Relaxed crystal structures

Fe3Co5NiGe3 (P3m1), relaxed in r2SCAN:
{"group": "P3m1", "cell": {"a": 4.046, "c": 9.901}, "sites": [["Ge", "1a", 0, 0, 0], ["Co", "1a", 0, 0, 0.2491], ["Fe", "1a", 0, 0, 0.4969], ["Ni", "1a", 0, 0, 0.7485], ["Ge", "1c", "2/3", "1/3", 0.3326], ["Co", "1c", "2/3", "1/3", 0.5842], ["Fe", "1c", "2/3", "1/3", 0.8356], ["Co", "1c", "2/3", "1/3", 0.0829], ["Ge", "1b", "1/3", "2/3", 0.6654], ["Co", "1b", "1/3", "2/3", 0.9138], ["Fe", "1b", "1/3", "2/3", 0.1659], ["Co", "1b", "1/3", "2/3", 0.4159]]}
